Relaxed crystal structures

SmCrTeO6 (P-31c), relaxed in r2SCAN+U+rVV10:
{"group": "P-31c", "cell": {"a": 5.135, "c": 9.954}, "sites": [["Sm", "2b", 0, 0, 0], ["Cr", "2c", "1/3", "2/3", 0.25], ["Te", "2d", "2/3", "1/3", 0.25], ["O", "12i", 0.0086, 0.3703, 0.6422]]}

LiCrGeO4 (Imma), relaxed in r2SCAN+U+rVV10:
{"group": "Imma", "cell": {"a": 5.743, "b": 5.816, "c": 8.233}, "sites": [["Li", "4e", 0, 0.25, 0.6185], ["Cr", "4a", 0, 0, 0], ["Ge", "4c", 0.25, 0.25, 0.25], ["O", "8h", 0, 0.0287, 0.2421], ["O", "8i", 0.2328, 0.25, 0.0227]]}

CrGeSbO6 (P42nm), relaxed in r2SCAN+U+rVV10:
{"group": "P4_2nm", "cell": {"a": 4.523, "c": 8.984}, "sites": [["Cr", "2a", 0, 0, 0], ["Ge", "2a", 0, 0, 0.3329], ["Sb", "2a", 0, 0, 0.6668], ["O", "4c", 0.19, 0.19, 0.1725], ["O", "4c", 0.1917, 0.1917, 0.494], ["O", "4c", 0.2021, 0.2021, 0.833]]}

CrTiNbO6 (P42nm), relaxed in r2SCAN+U+rVV10:
{"group": "P4_2nm", "cell": {"a": 4.621, "c": 8.986}, "sites": [["Cr", "2a", 0, 0, 0], ["Ti", "2a", 0, 0, 0.3313], ["Nb", "2a", 0, 0, 0.667], ["O", "4c", 0.1943, 0.1943, 0.1683], ["O", "4c", 0.1955, 0.1955, 0.4989], ["O", "4c", 0.1986, 0.1986, 0.8321]]}

YCr(BO3)2 (R-3), relaxed in r2SCAN+U+rVV10:
{"group": "R-3", "cell": {"a": 4.762, "c": 15.446}, "sites": [["Y", "3a", 0, 0, 0], ["Cr", "3b", 0, 0, 0.5], ["B", "6c", 0, 0, 0.2397], ["O", "18f", 0.0302, 0.3026, 0.2429]]}

In3CrO6 (R-3), relaxed in r2SCAN+U+rVV10:
{"group": "R-3", "cell": {"a": 8.932, "c": 10.538}, "sites": [["In", "18f", 0.0422, 0.2668, 0.2067], ["Cr", "3a", 0, 0, 0], ["Cr", "3b", 0, 0, 0.5], ["O", "18f", 0.0238, 0.2042, 0.4029], ["O", "18f", 0.0269, 0.1852, 0.8824]]}

In3CrO6 (Ia-3), relaxed in r2SCAN+U+rVV10:
{"group": "Ia-3", "cell": {"a": 9.916}, "sites": [["Cr", "8b", 0.25, 0.25, 0.25], ["In", "24d", 0.4645, 0, 0.25], ["O", "48e", 0.3835, 0.1623, 0.3786]]}

LiCrGeO4 (P4322), relaxed in r2SCAN+U+rVV10:
{"group": "P4_322", "cell": {"a": 5.804, "c": 8.142}, "sites": [["Cr", "4a", 0, 0.2517, 0], ["Ge", "4b", 0.5, 0.2516, 0], ["Li", "4c", 0.2483, 0.2483, 0.625], ["O", "8d", 0.9672, 0.2612, 0.7563], ["O", "8d", 0.5206, 0.2603, 0.7657]]}
